Relaxed point defects in Ni3Si2 (Cmcm)

Each is one defect in a periodic cell, named by the atoms that it adds and removes. Nearby atoms may have rearranged, and its site needn't be the most stable one. Unless it was free, the lattice is the bulk crystal's, which may come from another functional.

One interstitial P atom (Ni48PSi32), relaxed in r2SCAN with the lattice free:
81
Lattice="6.0511 5.3496 6.8379 -6.1215 5.3906 6.8677 -6.085 -5.4088 6.9141" pbc="T T T"
Si -1.436 -0.611 1.729
Ni -2.081 1.274 3.011
Ni 0.022 0.037 3.422
Ni 0.049 2.564 3.85
Ni -2.076 -1.243 3.869
Ni -3.884 -0.028 5.125
Ni -2.347 2.716 5.146
Ni 2.341 2.717 5.14
Ni -3.634 -2.761 5.199
Si -1.431 0.626 5.158
Ni -0.014 2.503 6.448
Ni 4.219 3.84 6.384
Ni -2.119 -1.272 6.519
Si -4.184 1.784 6.517
Ni -3.969 4.181 6.481
Ni -0.004 -0.01 6.898
Ni -6.072 -5.371 6.961
Si -4.341 -1.523 6.995
Ni -2.125 1.229 7.274
Si -1.895 3.527 7.27
Ni -5.995 2.827 7.358
Si 1.817 3.503 7.383
Ni -2.239 5.374 8.457
Si -6.124 -3.724 8.634
Ni -6.081 -1.274 8.637
Si -1.466 -0.634 8.623
Ni -3.848 -0.01 8.599
Si -0.006 1.652 8.592
Ni -3.74 2.697 8.594
Ni -0.041 4.124 8.603
Si -4.643 4.774 8.597
Si -0.065 6.398 8.573
Si -6.03 0.988 8.722
Ni 2.122 5.402 8.759
Si -4.116 -2.12 9.594
Ni -2.101 1.321 9.885
Ni -6.103 2.909 9.908
Si -7.967 -1.812 9.973
Si -1.882 3.738 10.013
Ni -3.882 6.533 9.959
Si 1.827 3.626 10.069
Ni -0.016 -0.036 10.304
Si -7.944 1.766 10.586
Si 1.823 7.106 10.554
Si -4.221 1.765 10.651
Ni -0.025 2.512 10.732
Ni -4.028 4.114 10.749
Ni -2.234 -1.126 10.798
Si -1.89 7.318 10.822
Ni -4.762 -0.436 10.899
Ni -8.444 0.146 12.041
Si -1.281 0.752 11.993
Ni -2.382 2.727 12.031
Si -6.154 3.752 12.043
Si -0.089 4.386 11.982
Ni -2.224 5.377 11.959
Si -4.696 6.032 12.041
Ni -0.015 6.653 12.013
Si 0.097 9.088 12.013
Si -6.546 -1.06 12.115
Ni -6.129 1.281 12.069
P -3.562 -0.435 12.673
Si -4.234 1.921 13.267
Ni -0.066 2.502 13.32
Ni -3.975 4.201 13.362
Si -7.968 1.759 13.487
Si -1.755 6.859 13.616
Ni -2.258 1.081 14.04
Si -1.912 3.585 14.105
Ni -6.083 2.853 14.177
Ni -3.986 6.63 14.152
Ni -10.123 1.387 14.273
Ni -3.726 2.662 15.415
Ni -2.456 8.119 15.445
Si -4.678 4.741 15.475
Ni -2.219 5.398 15.497
Ni -8.281 2.586 15.57
Ni -6.097 2.856 16.793
Ni -4.042 6.633 16.778
Ni -4.008 4.083 17.578
Si -4.726 5.994 18.93
